Relaxed surfaces of Si (Ia-3)

Miller indices refer to the conventional cell with roughly a = 6.7 Å. A slab's termination, or an adsorbate's site, needn't be the most stable one. Unless it was free, the lattice is the bulk crystal's, which may come from another functional.

A (332) slab (Si64), relaxed in r2SCAN with the first 24 atoms held:
64
Lattice="9.4006 0 0 0 11.0232 0 0 0 24.4867" pbc="T T F"
Si 2.35 1.009 10.255
Si 0.947 4.614 10.403
Si 0 6.813 10.393
Si 7.997 10.418 10.541
Si 6.104 0.605 11.112
Si 3.754 6.409 11.249
Si 4.7 4.21 11.259
Si 2.35 10.014 11.397
Si 7.05 4.015 11.673
Si 5.647 7.62 11.82
Si 4.7 9.819 11.81
Si 3.297 2.401 11.958
Si 1.404 3.612 12.529
Si 0 7.217 12.676
Si 8.454 9.416 12.667
Si 7.05 1.997 12.814
Si 2.35 7.022 13.09
Si 0 1.802 13.227
Si 0.947 10.627 13.237
Si 7.997 5.407 13.375
Si 6.104 6.618 13.946
Si 3.754 1.399 14.084
Si 4.7 10.223 14.094
Si 2.35 5.004 14.231
Si 8.197 8.091 6.753
Si 2.337 6.015 7.156
Si 0.005 0.824 7.576
Si 7.868 4.603 7.704
Si 7.603 2.304 7.815
Si 0.079 6.345 7.763
Si 2.099 1.8 7.868
Si 0.028 9.539 7.998
Si 3.885 0.35 8.267
Si 5.943 5.738 8.254
Si 2.421 4.1 8.537
Si 7.046 8.972 8.775
Si 5.614 1.735 9.027
Si 4.712 3.897 9.005
Si 3.255 7.33 8.992
Si 4.657 9.282 9.066
Si 1.396 8.611 9.735
Si 8.413 3.417 9.889
Si 9.387 1.223 9.95
Si 7.053 6.978 10.008
Si 4.714 4.79 14.536
Si 7.048 10.058 14.478
Si 5.688 2.596 14.598
Si 3.305 8.424 14.752
Si 0.043 7.754 15.421
Si 9.389 2.116 15.482
Si 8.487 4.278 15.46
Si 1.446 9.706 15.495
Si 7.055 8.064 15.712
Si 2.279 1.913 15.95
Si 8.158 0.274 16.233
Si 0.815 5.663 16.22
Si 4.672 7.497 16.488
Si 2.602 4.213 16.619
Si 6.498 3.709 16.672
Si 4.621 10.691 16.724
Si 6.232 1.41 16.783
Si 4.695 5.188 16.911
Si 2.364 11.021 17.331
Si 5.904 8.945 17.734

A (413) slab (Si64), relaxed in r2SCAN with the first 26 atoms held:
64
Lattice="5.7567 0 0 -1.9189 19.5689 0 0 0 23.6422" pbc="T T F"
Si 1.159 1.129 9.866
Si 4.597 1.129 9.866
Si 0.386 17.306 10.001
Si 2.305 11.975 10.128
Si 3.451 8.582 10.264
Si 2.305 18.513 10.771
Si 3.451 15.121 10.907
Si -0.386 9.79 11.033
Si 0.76 6.398 11.169
Si 3.078 6.398 11.169
Si 4.224 3.005 11.305
Si -1.532 17.243 11.432
Si -0.386 13.851 11.568
Si 0.386 4.213 12.075
Si 1.532 0.821 12.21
Si 1.532 15.058 12.337
Si -0.76 11.666 12.473
Si 2.678 11.666 12.473
Si 0.386 8.274 12.609
Si 2.305 2.943 12.735
Si 1.532 19.119 12.871
Si 2.305 9.481 13.378
Si 3.451 6.089 13.514
Si 5.37 0.758 13.641
Si -1.159 16.935 13.777
Si 1.159 16.935 13.777
Si 1.416 19.017 6.934
Si 3.757 3.827 6.953
Si 1.562 10.328 7.109
Si -1.111 14.307 7.307
Si 3.619 1.647 7.764
Si 1.936 8.101 7.764
Si -0.631 10.226 7.843
Si 4.253 8.062 8.146
Si -0.109 4.449 8.192
Si 3.121 17.959 8.269
Si -0.421 18.818 8.435
Si 3.044 15.567 8.517
Si 4.213 12.239 8.594
Si 0.703 15.334 8.607
Si 1.857 3.168 8.798
Si 0.31 6.672 8.791
Si 0.405 13.212 9.527
Si 1.478 9.867 9.557
Si 3.632 4.553 9.682
Si 2.125 13.511 13.961
Si -0.405 4.851 14.115
Si 4.279 8.197 14.085
Si 3.9 14.895 14.844
Si -0.31 11.392 14.851
Si 5.054 2.729 15.036
Si 1.543 5.825 15.048
Si 2.712 2.497 15.125
Si -1.498 18.815 15.207
Si 2.636 0.104 15.373
Si 0.109 13.614 15.45
Si 1.504 10.002 15.496
Si 0.631 7.837 15.799
Si 3.82 9.963 15.879
Si 2.138 16.417 15.879
Si 1.111 3.756 16.335
Si 4.195 7.736 16.534
Si 2 14.237 16.689
Si 2.422 18.615 16.709

A (312) slab (Si96), relaxed in r2SCAN with the first 40 atoms held:
96
Lattice="5.7567 0 0 -1.9189 28.7194 0 0 0 24.3793" pbc="T T F"
Si 2.305 5.841 10.24
Si 4.224 20.2 10.24
Si 1.159 9.231 10.413
Si 4.597 9.231 10.413
Si 0.76 23.591 10.413
Si 3.078 23.591 10.413
Si 3.451 12.622 10.586
Si -0.386 26.981 10.586
Si 5.37 3.583 10.944
Si 1.532 17.942 10.944
Si 4.224 6.973 11.116
Si 0.386 21.333 11.116
Si 1.532 2.258 11.486
Si 3.451 16.618 11.486
Si 0.386 5.648 11.659
Si 2.305 20.008 11.659
Si 4.224 10.969 12.017
Si 0.386 25.329 12.017
Si 1.159 0 12.19
Si 4.597 0 12.19
Si 0.76 14.36 12.19
Si 3.078 14.36 12.19
Si 3.451 3.391 12.362
Si -0.386 17.75 12.362
Si 1.532 8.711 12.72
Si 3.451 23.071 12.72
Si 0.386 12.102 12.893
Si 2.305 26.461 12.893
Si 3.451 7.386 13.263
Si -0.386 21.746 13.263
Si 2.305 10.777 13.436
Si -1.532 25.137 13.436
Si 4.224 1.738 13.794
Si 0.386 16.098 13.794
Si 0.76 5.128 13.966
Si 3.078 5.128 13.966
Si -0.76 19.488 13.966
Si 2.678 19.488 13.966
Si -0.386 8.519 14.139
Si 1.532 22.879 14.139
Si -0.562 27.563 6.819
Si 3.311 7.655 7.134
Si 2.83 17.386 7.307
Si -0.322 22.022 7.338
Si 0.918 3.03 7.404
Si 1.335 26.055 7.351
Si 3.867 25.787 7.581
Si -0.048 24.231 8.038
Si 3.226 12.997 8.051
Si 0.722 0.696 8.26
Si 2.48 15.229 8.43
Si 1.351 20.925 8.536
Si 5.045 4.245 8.624
Si 4.993 6.649 8.591
Si 3.102 9.474 8.603
Si 1.218 18.552 8.605
Si 2.708 3.996 8.687
Si 1.501 7.426 8.739
Si -1.138 18.373 8.672
Si 3.524 21.872 8.776
Si -0.366 12.746 9.061
Si 1.759 11.387 9.275
Si 2.468 1.787 9.424
Si 4.376 16.186 9.446
Si 1.586 27.133 9.392
Si 4.463 0.502 9.724
Si 0.508 14.81 9.787
Si 3.467 25.85 9.89
Si 2.29 17.229 14.489
Si -0.508 28.269 14.593
Si 3.213 13.858 14.656
Si 1.381 26.893 14.933
Si -0.549 12.573 14.955
Si 4.17 15.947 14.988
Si 0.16 2.972 15.105
Si 2.284 1.614 15.318
Si 0.418 6.933 15.64
Si 2.233 21.207 15.603
Si 4.968 10.364 15.692
Si 1.138 24.706 15.708
Si 4.574 4.886 15.776
Si 2.682 7.711 15.788
Si 2.63 10.115 15.755
Si -1.351 22.154 15.843
Si -1.218 24.527 15.774
Si 3.276 27.85 15.95
Si 1.197 13.663 16.12
Si 4.45 1.363 16.328
Si 0.048 18.848 16.342
Si 1.89 17.292 16.798
Si 1.001 11.33 16.976
Si 4.421 17.024 17.029
Si 0.322 21.057 17.042
Si 2.927 25.693 17.072
Si 4.364 6.705 17.245
Si 0.562 15.516 17.56

A (312) slab (Si48), relaxed in r2SCAN with the first 18 atoms held:
48
Lattice="5.7567 0 0 1.9189 14.3597 0 0 0 24.0215" pbc="T T F"
Si 2.305 4.623 10.055
Si 6.143 9.943 10.413
Si 2.678 13.334 10.586
Si 4.997 13.334 10.586
Si 5.37 2.365 10.758
Si 3.451 7.686 11.116
Si 2.305 11.076 11.289
Si 5.37 6.361 11.659
Si 4.224 9.751 11.832
Si 0.386 0.712 12.19
Si 2.678 4.103 12.362
Si 4.997 4.103 12.362
Si 1.532 7.493 12.535
Si 5.37 12.814 12.893
Si 2.305 1.845 13.066
Si 7.289 11.489 13.436
Si 4.224 0.52 13.608
Si 2.305 5.841 13.966
Si 1.547 3.201 6.919
Si 1.899 0.93 7.385
Si 1.583 11.665 7.439
Si 4.69 7.173 7.454
Si 5.113 3.074 7.692
Si 4.203 0.923 7.869
Si 2.153 13.788 8.25
Si 4.217 5.024 8.568
Si 6.494 8.12 8.833
Si 3.101 8.294 8.797
Si 3.246 10.658 8.754
Si 5.433 11.613 8.948
Si 1.492 2.558 9.319
Si 6.172 5.925 9.57
Si 3.412 1.241 10.045
Si 6.887 9.243 14.036
Si 4.546 9.256 14.232
Si 3.459 12.59 14.26
Si 5.445 3.574 14.866
Si 4.074 7.016 15.066
Si 0.788 0.227 15.223
Si 1.72 2.348 15.247
Si 6.138 5.762 15.43
Si 4.193 11.036 15.825
Si 4.406 0.091 15.981
Si 6.363 12.007 15.997
Si 2.049 8.818 16.148
Si 3.838 2.487 16.413
Si 2.271 6.586 16.791
Si 2.295 10.855 17.297

A (110) slab (Si40), relaxed in r2SCAN:
40
Lattice="5.7567 0 0 -1.9189 5.4274 0 0 0 37.2215" pbc="T T F"
Si 0.105 4.107 7.146
Si 4.363 2.556 8.254
Si 2.168 3.561 8.302
Si 1.289 0.028 9.13
Si 4.722 0.262 9.124
Si 1.561 2.247 10.139
Si -0.515 3.496 10.505
Si 4.247 0.352 11.489
Si 3.406 2.521 11.644
Si 0.412 4.611 12.426
Si 0.407 0.557 12.909
Si 0.753 2.726 13.884
Si 3.071 2.738 13.969
Si 3.472 4.92 14.836
Si 3.457 0.819 15.318
Si 0.378 2.977 16.248
Si -0.381 5.174 16.258
Si 4.224 1.91 17.219
Si 2.298 3.261 17.66
Si 4.595 0.001 18.611
Si -0.757 5.427 18.61
Si 1.54 2.167 19.561
Si -0.386 3.518 20.003
Si 4.219 0.254 20.964
Si 3.46 2.45 20.974
Si 0.381 4.609 21.903
Si 0.365 0.508 22.385
Si 0.766 2.69 23.253
Si 3.085 2.702 23.338
Si 3.431 4.87 24.312
Si 3.426 0.817 24.796
Si 0.432 2.907 25.578
Si -0.409 5.076 25.733
Si 4.353 1.931 26.717
Si 2.277 3.181 27.083
Si -0.884 5.165 28.098
Si 2.549 5.399 28.092
Si 1.67 1.866 28.919
Si -0.525 2.872 28.967
Si 3.733 1.321 30.076
